Relaxed surfaces of NiP2 (C2/c)

Miller indices refer to the conventional cell with roughly a = 6.3 Å, b = 5.6 Å, c = 5.6 Å, beta = 119.6°. A slab's termination, or an adsorbate's site, needn't be the most stable one. Unless it was free, the lattice is the bulk crystal's, which may come from another functional.

A (100) slab (10 Ni and 20 P atoms), relaxed in r2SCAN:
30
Lattice="5.5735 0 0 0 5.5956 0 0 0 25.9036" pbc="T T F"
Ni 4.192 0.53 7.428
P 0.595 1.353 7.373
Ni 1.382 3.328 7.428
P 4.978 4.151 7.373
P 3.441 2.569 7.596
P 2.133 5.367 7.596
P 3.404 2.74 9.819
P 2.169 5.537 9.819
Ni 1.356 1.979 10.024
Ni 4.218 4.777 10.024
P 4.914 1.223 10.436
P 0.659 4.021 10.436
P 4.93 1.551 12.64
P 0.644 4.349 12.64
Ni 1.393 0.789 12.952
Ni 4.18 3.586 12.952
P 3.431 0.026 13.263
P 2.143 2.824 13.263
P 3.446 0.354 15.468
P 2.127 3.151 15.468
Ni 4.142 2.396 15.88
Ni 1.431 5.194 15.88
P 0.617 1.635 16.084
P 4.956 4.433 16.084
P 0.654 1.806 18.308
P 4.92 4.604 18.308
P 2.191 0.224 18.531
Ni 4.168 1.047 18.476
P 3.382 3.022 18.531
Ni 1.405 3.845 18.476
